Relaxed structures: Im-3m Na(110) on P4/nmm ZrSiS(001)

6 cells of Na(110) on 6 of ZrSiS(001), with [1-1-1] along [100]; the film is strained by +3.8% and −2.2% in the plane and −0.6% along its normal. The learned potential PET-MAD placed the film on the substrate, for up to three pairs of terminations. DFT then relaxed up to 6 Å on each side of the interface, with the rest of the substrate held and the rest of the film rigid, and the same atoms of each slab alone.

The interface (Na24S24Si24Zr24), relaxed in r2SCAN+rVV10:
96
Lattice="7.0876 0 0 0 10.6314 0 0 0 38.4" pbc="T T F"
S 1.773 0.002 6.51
S 5.316 0.002 6.51
S 1.773 3.546 6.51
S 5.316 3.546 6.51
S 1.773 7.09 6.51
S 5.316 7.09 6.51
Zr 0.002 1.774 7.465
Zr 3.545 1.774 7.465
Zr 0.002 5.317 7.465
Zr 3.545 5.317 7.465
Zr 0.002 8.861 7.465
Zr 3.545 8.861 7.465
Si 3.542 0.001 9.626
Si 7.086 0.001 9.626
Si 1.772 1.772 9.627
Si 5.316 1.772 9.627
Si 3.542 3.544 9.626
Si 7.086 3.544 9.626
Si 1.772 5.316 9.627
Si 5.316 5.316 9.627
Si 3.542 7.088 9.626
Si 7.086 7.088 9.626
Si 1.772 8.859 9.627
Si 5.316 8.859 9.627
Zr 1.772 0 11.788
Zr 5.316 0 11.788
Zr 1.772 3.544 11.788
Zr 5.316 3.544 11.788
Zr 1.772 7.088 11.788
Zr 5.316 7.088 11.788
S 0 1.772 12.672
S 3.544 1.772 12.672
S 0 5.316 12.672
S 3.544 5.316 12.672
S 0 8.86 12.672
S 3.544 8.86 12.672
S 1.772 0 14.654
S 5.316 0 14.654
S 1.772 3.544 14.654
S 5.316 3.544 14.654
S 1.772 7.088 14.654
S 5.316 7.088 14.654
Zr 0 1.772 15.538
Zr 3.544 1.772 15.538
Zr 0 5.316 15.538
Zr 3.544 5.316 15.538
Zr 0 8.86 15.538
Zr 3.544 8.86 15.538
Si 3.544 -0.001 17.727
Si 7.087 -0.001 17.727
Si 1.772 1.771 17.733
Si 5.316 1.771 17.733
Si 0.002 3.543 17.731
Si 3.547 3.543 17.731
Si 1.775 5.313 17.732
Si 5.319 5.313 17.732
Si 0.005 7.087 17.726
Si 3.55 7.087 17.726
Si 1.773 8.858 17.73
Si 5.317 8.858 17.73
Zr 1.776 3.542 19.863
Zr 5.319 3.542 19.864
Zr 1.786 7.085 19.851
Zr 5.33 7.085 19.851
Zr 1.766 10.629 19.854
Zr 5.309 10.629 19.855
S 3.537 1.764 20.968
S 7.081 1.764 20.969
S 0.016 5.322 20.971
S 3.559 5.322 20.971
S 0.004 8.855 20.977
S 3.548 8.855 20.977
Na 0.022 3.543 23.195
Na 3.566 3.543 23.195
Na 0.704 7.094 23.162
Na 4.248 7.095 23.161
Na 2.963 10.621 23.17
Na 6.507 10.62 23.17
Na 1.361 1.76 26.104
Na 4.905 1.759 26.104
Na 2.318 5.347 26.107
Na 5.862 5.347 26.107
Na 0.086 8.866 26.188
Na 3.629 8.865 26.188
Na 2.435 0.007 29.05
Na 5.979 0.007 29.05
Na 0.072 3.551 29.05
Na 3.616 3.551 29.05
Na 1.254 7.095 29.05
Na 4.798 7.095 29.05
Na 1.254 1.783 31.986
Na 4.798 1.783 31.986
Na 2.435 5.327 31.986
Na 5.979 5.327 31.986
Na 0.073 8.871 31.986
Na 3.616 8.871 31.986

The strained slab of Im-3m Na(110) alone (Na24), relaxed in r2SCAN+rVV10:
24
Lattice="7.0876 0 0 0 10.6314 0 0 0 22.4" pbc="T T F"
Na 2.44 0.013 6.831
Na 5.979 0.007 6.837
Na 0.069 3.557 6.826
Na 3.608 3.557 6.846
Na 1.248 7.102 6.842
Na 4.797 7.103 6.821
Na 1.257 1.787 9.708
Na 4.797 1.782 9.718
Na 2.416 5.334 9.721
Na 5.966 5.333 9.705
Na 0.065 8.875 9.722
Na 3.615 8.869 9.706
Na 2.429 0.015 12.643
Na 5.973 0.015 12.643
Na 0.067 3.558 12.643
Na 3.611 3.558 12.643
Na 1.248 7.102 12.643
Na 4.792 7.102 12.643
Na 1.248 1.791 15.579
Na 4.792 1.791 15.579
Na 2.43 5.334 15.579
Na 5.973 5.334 15.579
Na 0.067 8.878 15.579
Na 3.611 8.878 15.579
